Relaxed structures from a DFT study of gaseous Te(tBu)2; name: bis(tert-butyl)tellurium

They can include metastable forms and fragments. An ion may have rearranged or come apart. Learned potentials proposed many of the starting structures.

The neutral form of Te(tBu)2 (8 C, 18 H and 1 Te atoms, singlet), relaxed in ωB97X-D3(BJ):
27
pbc="F F F"
Te 0.014 -0.163 -1.522
C -2.408 -0.136 0.351
C -1.47 0.864 -0.329
C -2.252 1.68 -1.366
C -0.833 1.801 0.696
H -1.879 -0.77 1.076
H -2.887 -0.797 -0.387
H -3.203 0.407 0.894
H -2.679 1.035 -2.152
H -1.613 2.435 -1.851
H -3.09 2.204 -0.873
H -0.133 2.504 0.22
H -0.29 1.248 1.477
H -1.623 2.389 1.199
C 0.817 -1.608 1.078
C 1.475 -0.911 -0.112
C 2.404 0.212 0.355
C 2.271 -1.929 -0.938
H 0.123 -2.397 0.751
H 1.596 -2.075 1.708
H 0.263 -0.902 1.713
H 3.187 -0.203 1.016
H 2.898 0.699 -0.499
H 1.864 0.985 0.919
H 1.638 -2.771 -1.261
H 2.714 -1.467 -1.835
H 3.098 -2.335 -0.33

The cation of Te(tBu)2 (8 C, 18 H and 1 Te atoms, charge +1, doublet), relaxed in ωB97X-D3(BJ):
27
pbc="F F F"
Te 0.015 -0.158 -1.455
C -2.417 -0.174 0.293
C -1.494 0.887 -0.313
C -2.224 1.714 -1.378
C -0.854 1.782 0.746
H -1.911 -0.792 1.047
H -2.854 -0.832 -0.474
H -3.252 0.345 0.794
H -2.657 1.084 -2.171
H -1.567 2.467 -1.842
H -3.055 2.252 -0.893
H -0.146 2.504 0.31
H -0.344 1.207 1.531
H -1.656 2.362 1.231
C 0.835 -1.58 1.126
C 1.498 -0.93 -0.086
C 2.41 0.238 0.299
C 2.248 -1.964 -0.934
H 0.135 -2.381 0.84
H 1.626 -2.041 1.741
H 0.31 -0.853 1.76
H 3.234 -0.159 0.915
H 2.863 0.719 -0.582
H 1.889 1.002 0.893
H 1.6 -2.799 -1.24
H 2.699 -1.516 -1.834
H 3.068 -2.383 -0.328

The anion of Te(tBu)2 (8 C, 18 H and 1 Te atoms, charge -1, doublet), relaxed in ωB97X-D3(BJ):
27
pbc="F F F"
Te -1.639 -1.172 -2.028
C -2.56 0.365 0.452
C -1.941 0.68 -0.913
C -2.884 1.597 -1.696
C -0.6 1.391 -0.707
H -1.904 -0.294 1.042
H -3.527 -0.15 0.335
H -2.728 1.298 1.033
H -3.857 1.108 -1.864
H -2.463 1.84 -2.685
H -3.059 2.547 -1.146
H -0.119 1.61 -1.674
H 0.097 0.771 -0.122
H -0.743 2.35 -0.164
C 0.943 -1.794 1.268
C 2.054 -0.924 0.769
C 3.047 -0.378 1.747
C 2.413 -0.984 -0.682
H 0.127 -1.861 0.526
H 1.296 -2.833 1.456
H 0.53 -1.422 2.222
H 3.821 -1.133 2.017
H 3.588 0.493 1.337
H 2.565 -0.071 2.691
H 1.509 -1.065 -1.311
H 2.987 -0.095 -0.997
H 3.045 -1.872 -0.907
